Relaxed structures from a DFT study of the aqueous oxidation of the Ge-Si bond of Ge(SiH3)(OH)2-SiH3 (a cluster model of SiGe) by H2O2; 6 further explicit waters, multistep oxidation

They can include metastable forms and fragments. Learned potentials proposed many of the starting structures.

The reactants' complex (1 Ge, 22 H, 10 O and 2 Si atoms, singlet), relaxed in B3LYP-D4 in a continuum of water:
35
pbc="F F F"
O 0.722 -1.583 0.625
Ge -0.254 -0.679 1.875
O -1.388 0.431 0.97
Si 1.227 0.626 3.254
Si -1.702 -2.363 2.777
O 0.493 -1.248 -3.671
O 1.003 -0.001 -3.158
O 2.466 -0.115 -0.881
O -0.277 2.625 -0.226
O -1.162 1.398 -2.561
O 2.426 2.554 -0.27
O -0.682 -2.392 -1.576
O -2.671 -0.505 -1.186
H 1.404 -1.03 0.169
H -0.952 1.242 0.605
H 2.215 1.336 2.407
H 0.426 1.606 4.029
H 1.933 -0.29 4.184
H -2.505 -2.937 1.668
H -0.885 -3.427 3.411
H -2.603 -1.756 3.788
H 0.094 -1.691 -2.86
H 0.173 0.541 -2.969
H 3.323 -0.532 -1.058
H 1.971 -0.138 -1.742
H -0.588 3.501 0.045
H 0.717 2.665 -0.204
H -1.797 0.745 -2.189
H -0.868 1.916 -1.776
H 2.536 1.589 -0.457
H 2.795 2.679 0.618
H -1.495 -1.845 -1.491
H -0.167 -2.163 -0.762
H -2.301 -0.183 -0.319
H -3.63 -0.57 -1.069

The products' complex (1 Ge, 22 H, 10 O and 2 Si atoms, singlet), relaxed in B3LYP-D4 in a continuum of water:
35
pbc="F F F"
O 1.596 0.737 -1.061
Ge -0.168 0.872 -1.375
O -1.014 1.261 0.167
Si -0.772 2.447 -3.073
Si -1.826 -1.763 -2.188
O -1.197 -3.376 1.173
O -0.539 -0.841 -1.736
O 0.817 0.063 3.052
O 0.58 2.644 1.893
O -1.55 -0.795 1.854
O 2.302 -1.008 0.953
O 1.288 -3.36 0.101
O 2.545 3.04 0.026
H 2.067 -0.391 0.22
H -1.209 0.462 0.727
H -2.229 2.325 -3.311
H -0.425 3.797 -2.573
H -0.003 2.117 -4.294
H -2.931 -1.654 -1.203
H -2.331 -1.331 -3.517
H -1.368 -3.169 -2.266
H -1.808 -3.777 0.538
H -1.477 -1.747 1.571
H 0.806 1.009 2.791
H -0.054 -0.271 2.737
H -0.079 2.238 1.273
H 1.867 3.046 0.744
H -2.403 -0.716 2.307
H 1.812 -0.654 1.734
H 1.685 -2.511 0.44
H 1.98 1.6 -0.748
H 1.857 -4.063 0.448
H -0.299 -3.427 0.75
H 2.365 3.833 -0.501
H 0.114 3.363 2.346

An intermediate (1 Ge, 22 H, 10 O and 2 Si atoms, singlet), relaxed in B3LYP-D4 in a continuum of water:
35
pbc="F F F"
O 1.41 -0.325 1.127
Ge -0.455 -1.071 1.618
O -1.408 0.521 1.346
Si -0.123 -0.707 4.039
Si -0.842 -2.986 -0.612
O -0.984 -3.348 -3.192
O -1.047 -4.097 -1.945
O 0.317 2.878 -1.1
O 1.567 0.436 -1.435
O 2.107 1.799 2.502
O -1.877 1.098 -1.369
O -0.359 -0.546 -3.121
O -0.185 2.914 1.654
H 1.477 -0.089 0.158
H -1.654 0.61 0.397
H -1.201 -1.41 4.795
H 1.17 -1.277 4.519
H -0.165 0.724 4.458
H -1.985 -2.067 -0.78
H 0.487 -2.405 -0.882
H -0.932 -4.009 0.448
H -1.899 -3.42 -3.523
H 2.865 2.265 2.116
H 0.591 3.56 -1.731
H -1.453 0.455 -1.976
H 2.449 0.328 -1.823
H 0.938 0.003 -2.065
H 1.304 2.331 2.239
H 0.904 2.102 -1.266
H -1.232 1.836 -1.335
H -0.671 2.046 1.625
H -0.543 -1.504 -3.213
H -0.324 -0.199 -4.026
H 0.022 3.075 0.708
H 1.732 0.481 1.643

An intermediate (1 Ge, 22 H, 10 O and 2 Si atoms, singlet), relaxed in B3LYP-D4 in a continuum of water:
35
pbc="F F F"
O 0.951 0.456 -1.73
Ge -0.885 0.998 -2.016
O -1.212 1.247 -0.008
Si -0.363 3.438 -2.23
Si -0.942 -3.085 -2.338
O 0.176 -3.371 -0.065
O -1.032 -2.83 -0.666
O -1.171 -1.302 3.569
O 0.763 2.158 1.42
O -2.172 -1.017 1.02
O 1.546 -1.218 0.375
O 1.169 -0.129 2.894
O 2.76 1.98 -0.482
H 1.17 -0.246 -2.363
H -1.563 0.414 0.419
H -1.613 4.256 -2.302
H 0.468 4.049 -1.148
H 0.364 3.706 -3.51
H -0.792 -4.534 -2.597
H -2.241 -2.572 -2.82
H 0.202 -2.337 -2.903
H 0.703 -2.522 0.141
H -1.818 -1.708 0.411
H -1.729 -0.787 4.171
H 1.414 -0.809 1.261
H -0.443 1.6 0.559
H 1.526 2.173 0.791
H -3.137 -1.068 0.942
H -1.603 -1.224 2.685
H 1.281 -0.544 -0.296
H 2.917 2.797 -0.977
H 1.851 -0.263 3.568
H 0.338 -0.545 3.247
H 2.16 1.432 -1.055
H 0.955 1.409 2.031

An intermediate (1 Ge, 22 H, 10 O and 2 Si atoms, singlet), relaxed in B3LYP-D4 in a continuum of water:
35
pbc="F F F"
O 1.413 -0.471 -0.707
Ge 0.035 0.387 -1.631
O -0.338 1.828 -0.528
Si 1.013 1.362 -3.617
Si -1.953 -0.991 -1.626
O 0.034 -2.837 -0.591
O -1.17 -2.111 -0.224
O 1.476 1.982 2.633
O -0.96 1.43 1.866
O -0.92 -1.115 2.183
O 1.852 -0.593 2.012
O 1.807 3.318 0.213
O -2.837 -4.143 0.528
H 2.285 -0.369 -1.12
H 0.451 2.415 -0.387
H 0.009 2.238 -4.271
H 2.204 2.168 -3.244
H 1.418 0.288 -4.559
H -1.904 -2.164 -2.544
H -2.985 -0.825 -0.556
H -2.617 -0.023 -2.631
H 0.713 -2.118 -0.597
H -1.031 -1.535 1.272
H 1.755 1.033 2.492
H 0.972 -0.914 2.297
H -0.771 1.57 0.838
H -1.013 0.415 2.019
H -1.574 -1.53 2.765
H 1.758 2.23 3.527
H 1.747 -0.529 1.032
H -2.242 -3.41 0.228
H 1.834 2.911 1.109
H 2.634 3.046 -0.214
H -3 -4.667 -0.27
H -0.096 1.725 2.302
